Relaxed surfaces of SbAs3O6 (P212121)

Miller indices refer to the conventional cell with roughly a = 4.8 Å, b = 12.4 Å, c = 10.5 Å. A slab's termination, or an adsorbate's site, needn't be the most stable one. Unless it was free, the lattice is the bulk crystal's, which may come from another functional.

A (110) slab (36 As, 72 O and 12 Sb atoms), relaxed in PBEsol:
120
Lattice="10.4629 0 0 0 13.3442 0 0 0 26.3578" pbc="T T F"
As 0.447 12.683 7.145
O 1.998 11.756 7.201
As 2.133 5.893 7.275
O 0.63 4.954 7.411
O 5.73 5.32 7.384
As 7.374 6.092 7.397
Sb 5.646 12.943 7.356
O 7.426 11.977 7.452
O 4.567 11.352 8.052
O 1.039 0.627 8.239
Sb 4.886 8.852 8.19
As 3.1 2.073 8.289
O 3.171 4.774 8.281
As 10.018 8.798 8.305
O 10 11.644 8.321
O 3.684 0.291 8.4
O 8.221 4.839 8.385
As 8.2 2.23 8.531
O 1.507 7.069 8.516
O 9.332 7.144 8.546
O 6.742 7.281 8.651
As 2.971 11.926 8.717
O 4.122 7.082 8.812
O 8.911 0.568 8.887
O 4.758 2.576 8.904
As 4.759 5.391 8.924
O 3.071 9.408 8.928
O 8.454 9.476 8.986
As 8.353 12.114 8.969
O 6.256 0.278 9.11
Sb 10.059 5.307 9.101
O 9.767 2.869 9.205
O 2.227 2.25 9.845
O 0.532 8.974 9.833
As 2.171 8.153 9.873
O 5.923 9.26 9.904
Sb 0.408 1.349 10.037
O 7.222 2.478 10.044
As 7.493 8.318 9.995
As 5.63 1.614 10.177
Sb 5.63 11.013 11.687
As 2.231 4.101 11.774
O 2.078 10.043 11.818
As 0.504 10.967 11.752
O 0.68 3.151 11.869
As 7.382 4.369 11.949
O 7.455 10.141 11.868
O 5.718 3.569 11.986
O 4.588 9.56 12.698
O 3.2 2.976 12.829
As 9.989 7.042 12.829
Sb 4.858 7.099 12.779
O 9.993 9.84 12.8
As 3.127 0.264 12.95
O 8.251 3.081 12.873
As 8.241 0.463 12.982
O 9.336 5.363 12.959
O 1.165 12.066 13.033
O 1.498 5.204 13.051
O 3.773 11.868 13.149
O 9.004 12.142 13.209
O 6.729 5.463 13.307
O 6.396 11.945 13.325
O 4.104 5.304 13.399
As 3.009 10.203 13.375
As 8.358 10.403 13.408
As 4.758 3.625 13.529
O 3.02 7.585 13.485
O 8.431 7.691 13.529
O 4.762 0.827 13.558
Sb 10.089 3.568 13.578
O 9.819 1.107 13.66
As 2.15 6.298 14.409
O 0.487 7.097 14.372
O 2.223 0.526 14.49
O 7.309 0.624 14.539
O 5.912 7.516 14.489
As 7.462 6.566 14.584
As 5.736 13.044 14.605
Sb 0.399 12.997 14.67
As 0.398 9.053 16.181
O 1.99 8.189 16.314
Sb 5.64 9.317 16.321
As 2.262 2.349 16.362
O 0.691 1.407 16.454
O 5.763 1.693 16.525
As 7.403 2.514 16.485
O 7.458 8.417 16.513
O 4.535 7.797 17.153
O 1.024 10.388 17.248
Sb 4.828 5.36 17.256
O 3.223 1.191 17.372
O 8.303 1.259 17.429
As 9.99 5.275 17.433
As 3.121 11.897 17.389
O 9.353 3.585 17.546
O 9.99 8.09 17.454
O 3.679 10.099 17.47
As 8.202 12.085 17.641
O 1.51 3.386 17.707
O 4.1 3.523 17.812
O 6.739 3.598 17.841
As 2.968 8.437 17.826
O 2.989 5.827 17.973
O 8.915 10.376 17.958
O 4.768 12.367 18.037
As 4.786 1.869 18.052
O 8.403 5.893 18.077
As 8.331 8.594 18.069
O 6.27 10.04 18.119
Sb 10.117 1.814 18.168
O 9.798 12.659 18.306
O 5.861 5.713 18.946
O 2.194 12.033 18.906
As 2.142 4.574 18.961
O 0.498 5.347 18.974
Sb 0.414 11.068 19.002
As 7.365 4.774 19.082
As 5.678 11.328 19.213
O 7.23 12.255 19.157

A (100) slab (36 As, 72 O and 12 Sb atoms), relaxed in PBEsol:
120
Lattice="10.4629 0 0 0 12.4196 0 0 0 28.5506" pbc="T T F"
As 10.052 7.703 7.229
As 7.374 4.842 7.34
Sb 4.85 7.509 7.301
As 2.178 4.58 7.419
O 8.514 8.609 7.577
O 5.722 4.14 7.656
O 0.67 3.747 7.845
O 3.106 8.416 7.768
O 9.389 6.182 7.908
O 6.796 6.453 8.032
O 1.567 6.099 8.194
O 5.951 8.715 8.529
O 3.21 3.85 8.74
O 8.214 4.063 8.724
O 4.223 6.225 8.668
O 0.509 8.357 8.651
As 7.548 7.932 8.941
As 2.152 7.656 9.07
As 4.815 4.577 9.173
Sb 10.059 4.747 9.224
Sb 5.601 10.964 9.572
As 0.474 10.929 9.657
As 3.076 1.37 9.788
As 8.23 1.618 9.778
O 7.445 10.22 10.031
O 4.747 2.085 10.108
O 2.041 10.083 10.07
O 9.784 2.48 10.205
O 1.133 0.006 10.436
O 8.976 0.152 10.606
O 3.74 12.253 10.614
O 6.362 12.377 10.816
O 4.57 9.942 11.017
O 2.219 2.191 11.148
O 9.966 10.27 11.05
O 7.259 2.317 11.152
As 3 10.784 11.447
As 8.329 11.012 11.399
As 5.69 1.472 11.541
Sb 0.389 1.466 11.641
Sb 4.848 7.657 12.025
As 9.984 7.691 12.117
As 2.233 4.601 12.229
As 7.356 4.795 12.255
O 3.022 8.405 12.511
O 8.409 8.529 12.509
O 0.661 3.752 12.632
O 5.716 4.054 12.609
O 9.322 6.196 12.892
O 1.479 6.061 13.063
O 6.711 6.345 13.065
O 4.089 6.208 13.233
O 0.489 8.356 13.511
O 5.889 8.656 13.484
O 3.178 3.874 13.607
O 8.248 3.997 13.604
As 2.129 7.615 13.866
As 7.464 7.815 13.892
As 4.751 4.71 14.006
Sb 10.075 4.738 14.093
As 0.48 10.92 14.544
Sb 5.619 10.947 14.458
As 3.102 1.405 14.684
As 8.231 1.605 14.659
O 2.053 10.084 14.944
O 7.446 10.207 14.946
O 4.742 2.146 15.04
O 9.806 2.446 15.067
O 1.142 12.418 15.317
O 8.984 0.135 15.485
O 3.753 12.271 15.487
O 6.373 12.406 15.658
O 4.571 9.961 15.918
O 9.978 10.264 15.942
O 2.209 2.195 16.039
O 7.285 2.319 16.042
As 2.999 10.811 16.321
As 8.339 11.005 16.296
As 5.711 1.481 16.433
Sb 0.383 1.447 16.525
Sb 4.843 7.676 16.909
As 10.005 7.682 17.01
As 2.231 4.574 17.103
As 7.366 4.802 17.151
O 3.013 8.401 17.402
O 8.435 8.527 17.399
O 0.661 3.733 17.534
O 5.728 4.061 17.501
O 9.332 6.168 17.735
O 1.491 6.043 17.937
O 6.718 6.361 17.944
O 4.099 6.216 18.115
O 5.91 8.689 18.345
O 0.485 8.295 18.443
O 3.191 3.873 18.481
O 8.249 4.01 18.519
As 2.156 7.58 18.763
As 7.464 7.828 18.773
As 4.757 4.72 18.893
Sb 10.094 4.754 18.978
Sb 5.636 10.957 19.327
As 0.416 10.787 19.378
As 3.08 1.447 19.48
As 8.146 1.722 19.61
O 2.021 10.06 19.811
O 7.48 10.273 19.827
O 1.008 0.016 19.883
O 4.723 2.147 19.9
O 9.743 2.505 20.022
O 3.664 12.309 20.357
O 8.898 0.243 20.518
O 6.305 12.392 20.642
O 4.562 9.956 20.706
O 2.126 2.206 20.783
O 9.972 10.349 20.895
O 7.18 2.399 20.974
As 3.054 10.79 21.132
Sb 0.381 1.299 21.249
As 8.321 11.052 21.211
As 5.643 1.493 21.321

A (012) slab (36 As, 72 O and 12 Sb atoms), relaxed in PBEsol with the first 46 atoms held:
120
Lattice="4.8805 0 0 0 26.953 0 0 0 28.7041" pbc="T T F"
O 3.487 11.883 11.789
As 4.597 23.73 11.755
O 3.117 0.859 11.922
O 0.677 16.309 11.961
O 1.047 5.286 12.094
O 1.393 18.751 12.098
As 2.157 20.392 12.128
O 0.68 2.778 12.164
Sb 2.255 6.916 12.221
O 0.801 8.239 12.799
O 0.757 21.368 12.764
As 4.491 14.095 12.88
As 4.472 0.47 13.048
As 0.283 4.161 13.288
Sb 0.185 17.703 13.353
O 4.201 23.568 13.53
O 4.203 10.275 13.632
O 4.08 15.483 14
As 2.848 11.353 14.14
O 3.651 13.036 14.137
As 2.829 24.606 14.13
O 4.123 1.789 14.273
O 3.67 26.244 14.25
O 1.683 3.933 14.431
O 1.229 6.431 14.454
As 0.389 8.07 14.575
O 1.211 19.64 14.567
As 0.408 21.323 14.564
O 1.64 17.193 14.704
O 1.763 22.401 15.072
O 1.761 9.107 15.174
As 2.723 1.562 15.416
Sb 2.626 14.972 15.351
As 2.032 5.253 15.656
As 2.051 18.581 15.824
O 3.197 11.307 15.941
O 3.241 24.437 15.905
O 3.12 2.944 16.54
Sb 4.695 25.76 16.483
O 3.487 0.437 16.61
As 4.597 12.284 16.576
O 3.834 13.925 16.606
O 3.117 16.366 16.743
O 0.677 4.864 16.782
As 2.157 8.946 16.949
O 1.047 20.793 16.915
O 1.184 2.874 7.398
Sb 1.478 17.754 7.786
O 0.484 26.918 7.829
O 0.054 16.334 7.871
As 3.975 25.764 7.862
O 0.896 5.756 7.998
As 4.013 12.205 8.082
O 0.508 19.449 8.088
As 1.949 4.301 8.167
O 0.29 13.551 8.248
Sb 0.02 1.77 8.642
O 4.841 8.123 8.624
O 4.528 24.35 8.875
O 4.77 21.77 8.967
As 3.573 9.286 9.079
O 4.698 10.805 9.096
As 3.397 22.871 9.072
As 4.806 15.11 9.175
O 3.263 26.717 9.194
O 2.81 12.766 9.259
As 0.256 6.558 9.517
O 1.787 17.78 9.703
As 0.148 20.134 9.723
O 1.156 3.923 9.773
O 1.622 15.165 9.821
O 1.409 1.412 10.113
O 1.806 7.116 10.266
O 1.778 20.662 10.362
O 3.626 9.134 10.882
As 2.174 16.54 10.948
O 3.191 22.994 10.887
Sb 2.267 26.33 10.85
As 2.039 2.9 11.008
As 2.289 12.926 10.951
O 3.917 25.399 11.697
Sb 0.028 10.397 11.753
O 3.102 14.36 11.752
O 1.477 7.276 17.007
O 0.662 18.316 16.952
Sb 2.469 22.279 16.951
As 4.48 2.823 17.697
O 0.751 9.682 17.817
As 4.614 16.135 17.756
As 4.729 19.749 17.753
O 1.186 23.542 17.822
Sb 4.707 6.346 17.854
O 4.218 12.013 18.342
O 4.246 25.56 18.438
O 3.849 4.311 18.591
O 3.596 1.8 18.931
O 4.062 17.511 18.883
As 2.589 12.542 18.981
O 4.227 14.895 19.001
As 2.696 26.118 19.187
O 0.369 19.91 19.445
O 0.823 5.959 19.51
As 2.366 17.565 19.53
As 0.957 9.805 19.632
O 2.257 21.87 19.608
As 1.133 23.389 19.625
O 2.33 10.906 19.737
O 2.088 8.326 19.829
Sb 2.46 3.953 20.062
O 2.401 24.553 20.08
As 4.389 1.422 20.537
O 2.73 19.125 20.456
O 2.948 13.226 20.616
As 1.572 20.47 20.622
O 3.336 26.92 20.706
As 1.535 6.912 20.842
O 2.495 16.342 20.833
O 2.924 5.758 20.875
Sb 3.918 14.922 20.918
O 3.624 2.848 21.306

A (120) slab (36 As, 72 O and 12 Sb atoms), relaxed in PBEsol with the first 44 atoms held:
120
Lattice="10.4629 0 0 0 15.7964 0 0 0 27.5851" pbc="T T F"
O 4.575 11.346 11.657
O 3.017 9.212 11.859
O 8.414 9.312 11.941
O 9.974 11.56 11.88
As 2.13 7.749 12.432
As 3.004 11.756 12.502
As 7.459 7.896 12.572
O 0.489 8.547 12.616
As 8.333 11.927 12.612
O 3.752 13.426 12.746
O 1.14 13.646 12.711
O 5.888 8.814 12.771
O 0.656 2.458 12.916
O 8.983 13.643 12.94
O 6.372 13.423 12.976
O 5.72 2.726 13.071
As 2.227 3.377 13.114
As 3.101 15.142 13.074
As 8.236 15.313 13.184
As 7.362 3.524 13.254
O 3.183 1.961 13.746
O 8.248 2.061 13.827
O 4.743 15.509 13.806
O 9.807 15.723 14.03
As 5.707 14.131 14.503
As 4.755 2.374 14.575
O 9.323 4.231 14.622
Sb 0.39 14.042 14.558
O 2.214 14.931 14.632
Sb 10.073 2.342 14.674
O 1.48 4.008 14.679
O 7.28 15.034 14.709
O 6.711 4.249 14.845
Sb 4.841 5.915 14.85
O 2.049 9.019 14.814
O 4.091 4.026 14.902
As 9.987 5.882 14.949
O 7.446 9.122 14.892
As 0.476 9.923 15.02
Sb 5.622 10.011 14.966
O 4.575 8.33 15.494
O 3.017 6.196 15.696
O 9.974 8.544 15.717
O 8.414 6.296 15.778
O 2.083 15.184 6.994
As 0.502 0.221 7.238
O 7.506 15.294 7.22
Sb 5.679 0.334 7.404
O 4.616 14.448 7.716
O 10.047 14.628 7.977
As 3.056 14.84 8.487
O 1.054 1.059 8.725
As 8.411 14.877 8.702
O 3.712 0.714 8.849
O 0.609 5.392 9.143
As 3.08 2.463 9.178
O 5.704 5.76 9.218
O 6.321 0.597 9.261
As 2.11 6.336 9.296
O 8.929 0.729 9.368
As 8.204 2.438 9.428
As 7.344 6.507 9.443
O 4.744 2.773 9.908
O 3.155 4.967 9.922
O 8.196 5.025 10.023
O 9.749 2.88 10.287
Sb 0.432 1.23 10.66
As 5.616 1.412 10.729
O 2.215 2.207 10.726
As 4.744 5.381 10.717
O 1.468 7.065 10.834
O 9.295 7.199 10.832
O 7.208 2.272 10.937
Sb 10.027 5.283 10.861
O 6.706 7.286 10.992
Sb 4.836 8.903 11.01
O 2.052 12.025 10.975
O 4.086 7.028 11.082
As 9.978 8.853 11.103
O 7.433 12.123 11.061
As 0.499 12.921 11.196
Sb 5.638 13.011 11.186
As 2.112 4.746 16.248
As 3.016 8.735 16.345
As 7.393 4.917 16.396
As 8.329 8.879 16.45
O 0.495 5.539 16.453
O 5.878 5.831 16.586
O 3.75 10.413 16.599
O 1.136 10.589 16.567
O 6.374 10.398 16.825
O 0.666 15.202 16.792
O 5.714 15.481 16.842
O 8.988 10.612 16.866
As 3.095 12.142 16.939
As 2.231 0.33 17.021
As 7.338 0.532 17.012
As 8.215 12.294 17.065
O 3.21 14.687 17.55
O 8.241 14.897 17.589
O 4.746 12.496 17.663
O 9.796 12.735 17.875
O 9.363 1.33 18.254
Sb 0.38 11.048 18.334
As 5.719 11.111 18.336
As 4.789 15.11 18.357
O 2.188 11.934 18.475
Sb 10.028 15.208 18.511
O 1.489 0.821 18.647
O 4.066 0.966 18.636
O 6.687 1.233 18.629
O 7.263 12.029 18.587
Sb 4.736 2.827 18.766
As 9.886 2.927 18.886
O 2.909 3.117 19.565
O 8.311 3.258 19.699
As 2.028 1.693 20.191
As 7.318 1.837 20.242
O 0.375 2.4 20.353
O 5.767 2.672 20.486

A (010) slab (12 As, 24 O and 4 Sb atoms), relaxed in PBEsol with the first 16 atoms held:
40
Lattice="4.8805 0 0 0 10.4629 0 0 0 25.3971" pbc="T T F"
As 2.848 3.101 11.001
Sb 4.695 0.39 11.052
As 4.597 5.707 11.088
As 2.829 8.236 11.203
O 3.197 4.743 11.741
O 4.203 2.214 11.797
O 4.201 7.28 11.926
O 3.241 9.807 12.047
O 0.801 0.656 13.35
O 1.761 3.183 13.471
O 1.763 8.248 13.6
O 0.757 5.72 13.656
As 0.389 2.227 14.194
As 2.157 4.755 14.309
Sb 2.255 10.073 14.345
As 0.408 7.362 14.396
O 3.811 2.125 7.218
O 3.83 7.519 7.278
O 4.875 4.642 7.424
O 4.764 10.063 7.71
As 3.212 0.561 7.908
Sb 3.204 5.696 7.855
As 0.042 3.076 8.282
As 4.876 8.408 8.421
O 3.709 3.752 9.467
O 3.427 1.111 9.61
O 3.739 6.385 9.641
O 3.72 8.969 9.748
O 1.28 1.494 15.649
O 1.299 4.078 15.756
O 0.986 9.352 15.787
O 1.268 6.711 15.93
As 2.436 2.055 16.976
As 2.482 7.387 17.115
Sb 0.764 4.767 17.542
As 0.772 9.902 17.489
O 2.324 0.4 17.687
O 2.435 5.821 17.974
O 1.39 2.944 18.119
O 1.371 8.338 18.179

A (011) slab (24 As, 48 O and 8 Sb atoms), relaxed in PBEsol with the first 36 atoms held:
80
Lattice="4.8805 0 0 0 16.2395 0 0 0 29.7979" pbc="T T F"
As 2.051 8.324 11.637
Sb 2.255 12.355 11.66
O 0.801 13.79 11.82
O 1.047 10.761 12.023
O 4.203 15.981 12.011
As 2.848 0.922 12.176
Sb 2.626 4.738 12.257
O 0.68 8.387 12.834
O 3.117 6.482 13.173
As 0.283 10.041 13.497
As 0.389 14.156 13.565
O 3.834 4.11 13.766
O 1.761 15.324 13.83
O 3.197 1.413 13.908
O 1.229 12.555 13.936
As 4.597 2.534 14.225
As 4.472 6.445 14.364
O 1.683 10.163 14.656
O 4.123 8.069 15.142
As 2.032 11.787 15.434
As 2.157 15.697 15.572
O 0.757 0.579 15.89
O 3.67 5.676 15.861
O 4.201 2.907 15.968
O 1.393 14.122 16.031
As 2.829 4.076 16.233
As 2.723 8.191 16.301
O 0.677 11.749 16.625
O 3.12 9.845 16.964
Sb 0.185 13.494 17.541
As 0.408 1.07 17.622
O 1.763 2.25 17.787
O 3.487 7.471 17.775
O 3.241 4.442 17.978
Sb 4.695 5.877 18.138
As 4.491 9.907 18.16
O 0.244 15.585 7.531
As 4.366 1.019 7.642
O 0.967 2.077 7.654
O 0.284 12.842 7.676
As 3.945 14.143 7.802
As 1.866 3.664 7.854
O 1.014 10.301 7.876
O 1.558 7.528 8.013
O 0.636 4.835 8.442
As 2.153 9.099 8.586
As 0.323 11.561 8.986
O 4.068 0.841 9.395
Sb 0.335 6.637 9.376
O 2.531 3.341 9.495
O 3.933 14.275 9.598
O 1.87 12.12 9.724
As 4.26 3.216 10.098
O 1.161 8.959 10.138
Sb 0.358 15.607 10.315
O 4.161 4.824 10.964
O 1.693 6.629 10.953
O 3.732 2.432 11.668
O 1.292 15.8 18.13
O 4.133 11.602 18.845
O 1.721 13.407 18.833
Sb 2.798 2.624 19.483
O 3.602 9.272 19.66
As 1.82 15.015 19.7
O 4.311 6.111 20.074
O 1.493 3.956 20.199
O 0.091 14.89 20.303
O 1.628 1.151 20.403
Sb 2.775 11.594 20.422
As 2.763 6.67 20.812
As 4.593 9.132 21.212
O 3.076 13.397 21.356
O 3.998 10.704 21.785
O 3.455 7.931 21.921
As 4.306 14.568 21.944
As 1.504 4.088 21.996
O 2.724 5.389 22.122
O 3.407 16.154 22.144
As 1.925 0.973 22.155
O 2.684 2.646 22.266
